Relaxed structures: FePt6Cu

One point defect at a time was put into FePt6Cu: Fe vacancy; Fe-on-Cu antisite. The perfect cell has 32 atoms. Its lattice was held, and the atoms relaxed.

FePt6Cu (Fm-3m), spin-polarized, not the ground state, relaxed in r2SCAN:
{"group": "Fm-3m", "cell": {"a": 7.749}, "sites": [["Cu", "4b", 0, 0, 0.5], ["Fe", "4a", 0, 0, 0], ["Pt", "24d", 0, 0.25, 0.25]]}

FePt6Cu (Fm-3m), spin-polarized, not the ground state, relaxed in PBEsol:
{"group": "Fm-3m", "cell": {"a": 7.696}, "sites": [["Cu", "4b", 0, 0, 0.5], ["Fe", "4a", 0, 0, 0], ["Pt", "24d", 0, 0.25, 0.25]]}

FePt6Cu (Fm-3m), spin-polarized, not the ground state, relaxed in r2SCAN+rVV10:
{"group": "Fm-3m", "cell": {"a": 7.72}, "sites": [["Cu", "4b", 0, 0, 0.5], ["Fe", "4a", 0, 0, 0], ["Pt", "24d", 0, 0.25, 0.25]]}

A neutral Fe vacancy in FePt6Cu (Fm-3m), 32-atom cell, spin-polarized, not the ground state, relaxed in r2SCAN:
{"group": "Pm-3m", "cell": {"a": 7.749}, "sites": [["Cu", "1b", 0.5, 0.5, 0.5], ["Cu", "3d", 0, 0, 0.5], ["Fe", "3c", 0, 0.5, 0.5], ["Pt", "12i", 0, 0.2485, 0.2485], ["Pt", "12j", 0.2497, 0.2497, 0.5]]}

A neutral Fe vacancy in FePt6Cu (Fm-3m), 32-atom cell, spin-polarized, not the ground state, relaxed in PBEsol:
{"group": "Pm-3m", "cell": {"a": 7.696}, "sites": [["Cu", "1b", 0.5, 0.5, 0.5], ["Cu", "3d", 0, 0, 0.5], ["Fe", "3c", 0, 0.5, 0.5], ["Pt", "12i", 0, 0.2486, 0.2486], ["Pt", "12j", 0.2497, 0.2497, 0.5]]}

A neutral Fe vacancy in FePt6Cu (Fm-3m), 32-atom cell, spin-polarized, not the ground state, relaxed in r2SCAN+rVV10:
{"group": "Pm-3m", "cell": {"a": 7.72}, "sites": [["Cu", "1b", 0.5, 0.5, 0.5], ["Cu", "3d", 0, 0, 0.5], ["Fe", "3c", 0, 0.5, 0.5], ["Pt", "12i", 0, 0.2484, 0.2484], ["Pt", "12j", 0.2497, 0.2497, 0.5]]}

A neutral Fe-on-Cu antisite in FePt6Cu (Fm-3m), 32-atom cell, spin-polarized, not the ground state, relaxed in r2SCAN:
{"group": "Pm-3m", "cell": {"a": 7.749}, "sites": [["Cu", "3d", 0, 0, 0.5], ["Fe", "1a", 0, 0, 0], ["Fe", "1b", 0.5, 0.5, 0.5], ["Fe", "3c", 0, 0.5, 0.5], ["Pt", "12i", 0, 0.25, 0.25], ["Pt", "12j", 0.2506, 0.2506, 0.5]]}

A neutral Fe-on-Cu antisite in FePt6Cu (Fm-3m), 32-atom cell, spin-polarized, not the ground state, relaxed in PBEsol:
{"group": "Pm-3m", "cell": {"a": 7.696}, "sites": [["Cu", "3d", 0, 0, 0.5], ["Fe", "1a", 0, 0, 0], ["Fe", "1b", 0.5, 0.5, 0.5], ["Fe", "3c", 0, 0.5, 0.5], ["Pt", "12i", 0, 0.25, 0.25], ["Pt", "12j", 0.2508, 0.2508, 0.5]]}

A neutral Fe-on-Cu antisite in FePt6Cu (Fm-3m), 32-atom cell, spin-polarized, not the ground state, relaxed in r2SCAN+rVV10:
{"group": "Pm-3m", "cell": {"a": 7.72}, "sites": [["Cu", "3d", 0, 0, 0.5], ["Fe", "1a", 0, 0, 0], ["Fe", "1b", 0.5, 0.5, 0.5], ["Fe", "3c", 0, 0.5, 0.5], ["Pt", "12i", 0, 0.25, 0.25], ["Pt", "12j", 0.2506, 0.2506, 0.5]]}
